Relaxed structures: Ir(001) on TiO2(101) (rutile structure)

The metal film is strained to fit the substrate, and the learned potential PET-MAD placed it. DFT then relaxed the substrate's upper half and the film's two nearest planes, with the rest of the film rigid.

The substrate's slab alone (48 O and 24 Ti atoms), relaxed in r2SCAN+rVV10:
72
Lattice="-5.4516 0 0 0 -13.75 0 0 0 27.4038" pbc="T T F"
O -4.374 -10.49 5.5
O -1.648 -10.135 5.5
O -4.374 -5.907 5.5
O -1.648 -5.551 5.5
O -4.374 -1.323 5.5
O -1.648 -0.968 5.5
Ti -0.374 -11.217 6.308
Ti -3.099 -9.409 6.308
Ti -0.374 -6.633 6.308
Ti -3.099 -4.825 6.308
Ti -0.374 -2.05 6.308
Ti -3.099 -0.242 6.308
O -4.751 -12.844 6.947
O -2.025 -12.364 6.947
O -4.751 -8.261 6.947
O -2.025 -7.781 6.947
O -4.751 -3.677 6.947
O -2.025 -3.198 6.947
O -0.508 -10.54 7.987
O -3.234 -10.084 7.987
O -0.508 -5.957 7.987
O -3.234 -5.501 7.987
O -0.508 -1.374 7.987
O -3.234 -0.918 7.987
Ti -4.836 -13.593 8.648
Ti -2.11 -11.615 8.649
Ti -4.836 -9.01 8.648
Ti -2.11 -7.032 8.649
Ti -4.836 -4.426 8.648
Ti -2.11 -2.449 8.649
O -0.896 -12.853 9.462
O -3.622 -12.355 9.462
O -0.896 -8.27 9.462
O -3.622 -7.772 9.462
O -0.896 -3.686 9.462
O -3.622 -3.189 9.462
O -2.087 -10.569 10.417
O -4.813 -10.056 10.417
O -2.087 -5.986 10.417
O -4.813 -5.472 10.417
O -2.087 -1.403 10.417
O -4.813 -0.889 10.417
Ti -3.609 -11.301 11.237
Ti -0.883 -9.324 11.237
Ti -3.609 -6.717 11.237
Ti -0.883 -4.74 11.237
Ti -3.609 -2.134 11.237
Ti -0.883 -0.157 11.237
O -2.482 -12.833 11.901
O -5.208 -12.375 11.9
O -2.482 -8.25 11.901
O -5.208 -7.791 11.9
O -2.482 -3.667 11.901
O -5.208 -3.208 11.9
O -3.692 -10.552 12.939
O -0.966 -10.073 12.939
O -3.692 -5.969 12.939
O -0.966 -5.489 12.939
O -3.692 -1.385 12.939
O -0.966 -0.906 12.939
Ti -2.616 -13.508 13.58
Ti -5.341 -11.7 13.58
Ti -2.616 -8.925 13.58
Ti -5.341 -7.117 13.58
Ti -2.616 -4.341 13.58
Ti -5.341 -2.533 13.58
O -4.068 -12.782 14.387
O -1.342 -12.426 14.387
O -4.068 -8.198 14.387
O -1.342 -7.843 14.387
O -4.068 -3.615 14.387
O -1.342 -3.26 14.387

The strained film alone (40 Ir atoms), relaxed in r2SCAN+rVV10:
40
Lattice="-5.4516 0 0 0 -13.75 0 0 0 27.4038" pbc="T T F"
Ir -3.086 -12.414 16.577
Ir -0.36 -12.414 16.577
Ir -3.086 -9.664 16.577
Ir -0.36 -9.664 16.577
Ir -3.086 -6.914 16.577
Ir -0.36 -6.914 16.577
Ir -3.086 -4.163 16.577
Ir -0.36 -4.163 16.577
Ir -3.086 -1.413 16.577
Ir -0.36 -1.413 16.577
Ir -4.448 -11.039 18.38
Ir -1.722 -11.039 18.38
Ir -4.448 -8.289 18.38
Ir -1.722 -8.289 18.38
Ir -4.448 -5.538 18.38
Ir -1.722 -5.538 18.38
Ir -4.448 -2.788 18.38
Ir -1.722 -2.788 18.38
Ir -4.448 -0.038 18.38
Ir -1.722 -0.038 18.38
Ir -3.085 -12.413 20.299
Ir -0.359 -12.413 20.299
Ir -3.085 -9.663 20.299
Ir -0.359 -9.663 20.299
Ir -3.085 -6.913 20.299
Ir -0.359 -6.913 20.299
Ir -3.085 -4.163 20.299
Ir -0.359 -4.163 20.299
Ir -3.085 -1.413 20.299
Ir -0.359 -1.413 20.299
Ir -4.448 -11.038 22.216
Ir -1.722 -11.038 22.216
Ir -4.448 -8.288 22.216
Ir -1.722 -8.288 22.216
Ir -4.448 -5.538 22.216
Ir -1.722 -5.538 22.216
Ir -4.448 -2.788 22.216
Ir -1.722 -2.788 22.216
Ir -4.448 -0.038 22.216
Ir -1.722 -0.038 22.216
